Relaxed point defects in In2Te5 (Cc)

Each is one defect in a periodic cell, named by the atoms that it adds and removes. Nearby atoms may have rearranged, and its site needn't be the most stable one. Unless it was free, the lattice is the bulk crystal's, which may come from another functional.

One interstitial Te atom (In16Te41, charge -2), relaxed in r2SCAN+rVV10:
57
Lattice="-6.4995 8.3084 0.0331 -10.8324 -8.3084 0.0552 -4.541 0 13.6607" pbc="T T T"
Te -8.67 -5.073 0.809
Te -13.573 -3.402 0.943
Te -6.481 3.164 1.011
Te -10.839 3.341 1.118
In -11.02 -1.964 2.042
In -6.537 -1.918 2.229
In -8.544 6.335 2.299
Te -4.283 -0.265 2.826
Te -8.706 -0.185 2.772
Te -12.861 0.113 2.834
Te -17.137 -0.287 2.916
Te -13.023 -5.283 2.978
In -14.904 -2.108 3.068
Te -13.01 3.801 3.137
Te -10.255 -4.411 3.222
Te -8.808 3.744 3.176
Te -5.095 3.5 3.527
Te -13.317 -2.571 5.759
Te -8.781 -2.593 5.914
Te -11.003 5.681 5.951
Te -6.786 5.706 5.951
Te -10.923 1.718 6.238
Te -15.264 1.755 6.194
Te -13.17 -6.559 6.317
Te -6.663 1.729 6.311
In -17.446 0.03 6.806
In -13.104 -0.013 6.762
In -4.47 -0.025 6.819
In -8.772 -0.04 6.9
Te -15.277 -3.197 8.018
Te -10.829 -3.204 7.988
Te -13.014 5.145 8.014
Te -8.742 5.123 8.093
In -15.237 1.924 9.087
In -10.934 1.931 9.131
In -13.09 -6.392 9.21
In -6.586 1.894 9.179
Te -13.091 0.146 9.644
Te -4.411 0.145 9.698
Te -17.391 0.181 9.675
Te -8.794 0.169 9.767
Te -13.198 -3.773 10.042
Te -8.894 -3.791 10.019
Te -17.472 -3.795 10.135
Te -11.032 4.499 10.119
Te -17.475 2.729 12.549
Te -19.59 -1.348 12.567
Te -9.105 2.493 12.636
Te -13.316 2.759 12.595
Te -15.559 -5.634 12.868
Te -15.26 -1.473 12.881
Te -11.033 -1.675 13.012
Te -6.586 -1.712 13.051
In -8.793 -0.029 13.61
In -17.503 0.195 13.619
In -13.106 0.203 13.591
In -21.712 0.076 13.698

One interstitial Te atom (In16Te41), loosely relaxed in r2SCAN+rVV10:
57
Lattice="-6.4995 8.3084 0.0331 -10.8324 -8.3084 0.0552 -4.541 0 13.6607" pbc="T T T"
In -12.926 0.26 0.124
Te -8.588 -5.06 1.227
Te -10.688 3.237 1.323
Te -6.369 3.013 1.424
Te -12.979 -5.352 1.48
In -6.524 -1.964 2.328
In -10.829 -1.868 2.312
In -8.556 6.26 2.327
In -14.978 -2.119 2.538
Te -17.165 -0.322 2.828
Te -4.261 -0.333 2.834
Te -8.651 -0.165 2.907
Te -12.99 -0.1 2.97
Te -10.913 -4.443 3.339
Te -8.702 3.75 3.412
Te -13.147 3.793 3.36
Te -4.451 3.624 3.51
Te -6.676 5.684 5.938
Te -8.845 -2.665 6.008
Te -13.151 -2.628 6.015
Te -11.071 5.641 5.96
Te -6.644 1.747 6.136
Te -13.077 -6.569 6.164
Te -15.213 1.772 6.222
Te -10.922 1.758 6.27
In -4.44 0.005 6.598
In -17.374 0.018 6.748
In -13.066 -0.003 6.831
In -8.762 -0.023 6.778
Te -8.666 5.163 8.031
Te -15.16 -3.186 8.09
Te -10.813 -3.189 8.118
Te -12.969 5.118 8.117
In -6.581 1.976 9.014
In -13.054 -6.396 9.054
In -15.18 1.964 9.109
In -10.865 1.939 9.161
Te -4.45 0.194 9.478
Te -17.335 0.197 9.612
Te -13.04 0.186 9.716
Te -8.698 0.175 9.663
Te -17.524 -3.792 10.117
Te -13.22 -3.87 10.158
Te -8.829 -3.818 10.158
Te -10.948 4.509 10.155
Te -19.732 -0.659 12.254
Te -15.671 -5.56 12.895
Te -9.036 2.322 12.919
Te -13.253 2.743 12.898
Te -17.521 2.872 12.897
Te -11.156 -1.846 13.097
Te -15.364 -1.556 13.107
Te -13.103 6.413 13.091
Te -18.837 -2.926 13.607
In -8.872 -0.306 13.585
In -4.658 0.105 13.602
In -13.153 0.098 13.654

One interstitial Te atom (In16Te41, charge +2), loosely relaxed in r2SCAN+rVV10:
57
Lattice="-6.4995 8.3084 0.0331 -10.8324 -8.3084 0.0552 -4.541 0 13.6607" pbc="T T T"
Te -8.55 -5.072 1.14
Te -10.771 3.226 1.136
Te -6.52 3.234 1.122
Te -12.817 -5.084 1.214
In -15.128 -1.871 2.206
In -6.443 -1.889 2.248
In -8.646 6.4 2.248
In -10.814 -1.895 2.259
Te -17.309 -0.152 2.834
Te -12.979 -0.119 2.773
Te -4.295 -0.136 2.829
Te -8.633 -0.17 2.86
Te -10.757 -4.512 3.182
Te -13.038 3.806 3.192
Te -8.81 3.781 3.159
Te -4.419 3.932 3.281
Te -7.385 5.759 5.733
Te -12.506 -2.638 5.815
Te -11.184 5.624 6.039
Te -8.768 -2.743 6.059
Te -13.179 -6.519 6.178
Te -15.295 -3.269 6.169
Te -15.269 1.566 6.218
Te -10.941 1.756 6.248
Te -6.677 1.751 6.168
In -17.55 -0.037 6.732
In -4.492 0.002 6.688
In -13.021 -0.089 6.771
In -8.795 -0.05 6.757
Te -9.013 5.09 8.033
Te -10.69 -3.327 8.159
Te -13.077 5.042 8.246
In -13.14 -6.436 9.031
In -6.621 1.851 9.038
Te -15.311 -2.708 9.149
In -15.242 1.759 9.113
In -10.9 1.856 9.14
Te -17.507 0.1 9.641
Te -4.453 0.133 9.602
Te -13.042 0.038 9.675
Te -8.744 0.09 9.659
Te -6.843 4.42 10.12
Te -8.76 -4.019 10.216
Te -11.04 4.402 10.227
Te -13.127 -4.032 10.41
Te -17.629 2.692 12.68
Te -15.542 -5.657 12.774
Te -13.164 2.65 12.806
Te -8.968 2.686 12.766
Te -19.698 -1.723 12.997
Te -15.36 -1.698 13.035
Te -10.995 -1.718 13.033
Te -6.717 -1.724 12.987
In -4.534 0.01 13.514
In -17.545 0.059 13.538
In -13.167 0.004 13.621
In -8.837 0.061 13.583

One interstitial Te atom (In16Te41, charge -1, atomic moments summing to 0.6 μB), relaxed in r2SCAN+rVV10:
57
Lattice="-6.4995 8.3084 0.0331 -10.8324 -8.3084 0.0552 -4.541 0 13.6607" pbc="T T T"
Te -8.646 -5.113 0.829
Te -13.715 -3.5 0.778
Te -6.621 3.211 1.141
Te -10.883 3.276 1.102
In -6.457 -1.928 2.224
In -10.754 -1.845 2.192
In -8.544 6.36 2.284
Te -8.571 -0.101 2.796
Te -12.887 -0.047 2.771
Te -13.012 -5.271 2.893
Te -17.097 -0.324 2.882
Te -4.255 -0.225 2.861
In -14.915 -2.2 3.041
Te -10.274 -4.404 3.196
Te -12.996 3.797 3.157
Te -8.845 3.776 3.195
Te -5.08 3.477 3.565
Te -13.311 -2.567 5.777
Te -8.798 -2.565 5.93
Te -10.989 5.7 5.966
Te -6.781 5.715 5.966
Te -10.946 1.731 6.222
Te -15.281 1.767 6.187
Te -13.177 -6.536 6.304
Te -6.686 1.746 6.329
In -17.463 0.047 6.798
In -13.125 -0.001 6.753
In -4.481 0.003 6.811
In -8.797 -0.013 6.919
Te -15.289 -3.18 8.02
Te -10.861 -3.196 8.01
Te -13.035 5.158 8.003
Te -8.751 5.133 8.094
In -15.249 1.943 9.076
In -10.961 1.952 9.108
In -13.097 -6.385 9.199
In -6.593 1.907 9.197
Te -13.107 0.159 9.633
Te -17.393 0.189 9.666
Te -4.418 0.155 9.687
Te -8.813 0.211 9.797
Te -13.192 -3.768 10.043
Te -8.897 -3.775 10.013
Te -17.461 -3.778 10.132
Te -11.052 4.518 10.104
Te -19.621 -1.425 12.468
Te -17.468 2.655 12.57
Te -13.309 2.728 12.615
Te -9.115 2.633 12.7
Te -15.488 -5.681 12.848
Te -6.626 -1.688 13.04
Te -15.249 -1.617 12.99
Te -10.963 -1.634 13.012
In -17.51 0.075 13.545
In -13.111 0.154 13.562
In -21.701 0.021 13.668
In -8.76 0.073 13.654

One interstitial Te atom (In16Te41, charge +1, atomic moments summing to 0.6 μB), relaxed in r2SCAN+rVV10:
57
Lattice="-6.4995 8.3084 0.0331 -10.8324 -8.3084 0.0552 -4.541 0 13.6607" pbc="T T T"
Te -12.862 -5.106 1.148
Te -8.553 -5.122 1.112
Te -6.492 3.187 1.15
Te -10.763 3.181 1.167
In -15.143 -1.913 2.212
In -10.82 -1.939 2.246
In -6.462 -1.93 2.277
In -8.649 6.352 2.266
Te -17.32 -0.185 2.842
Te -12.986 -0.158 2.756
Te -4.304 -0.178 2.847
Te -8.654 -0.197 2.852
Te -10.814 -4.558 3.147
Te -13.075 3.765 3.204
Te -8.814 3.756 3.208
Te -4.392 3.841 3.177
Te -12.434 -2.543 5.734
Te -7.35 5.769 5.813
Te -8.732 -2.657 5.959
Te -11.171 5.716 6.017
Te -13.155 -6.468 6.225
Te -15.214 -3.139 6.192
Te -15.255 1.585 6.225
Te -6.664 1.843 6.222
Te -10.926 1.811 6.272
In -17.539 -0.009 6.746
In -8.771 0.01 6.746
In -4.488 0.074 6.71
In -12.996 -0.053 6.791
Te -10.647 -3.278 8.059
Te -9.016 5.12 8.131
Te -13.086 5.082 8.175
In -13.087 -6.422 9.098
Te -15.295 -2.846 9.076
In -15.228 1.778 9.124
In -6.644 1.922 9.11
In -10.89 1.877 9.169
Te -17.458 0.076 9.649
Te -8.741 0.078 9.641
Te -4.453 0.189 9.611
Te -13.024 0.067 9.678
Te -8.778 -3.987 10.186
Te -11.108 4.442 10.211
Te -12.959 -3.902 10.25
Te -7.129 4.375 10.293
Te -15.513 -5.676 12.715
Te -17.6 2.638 12.712
Te -13.238 2.605 12.782
Te -9.027 2.624 12.755
Te -15.355 -1.756 13.014
Te -6.723 -1.755 13.005
Te -19.73 -1.733 13.001
Te -11.01 -1.766 13.06
In -17.532 0.003 13.531
In -4.556 0.012 13.523
In -13.18 -0.024 13.613
In -8.856 0.013 13.611
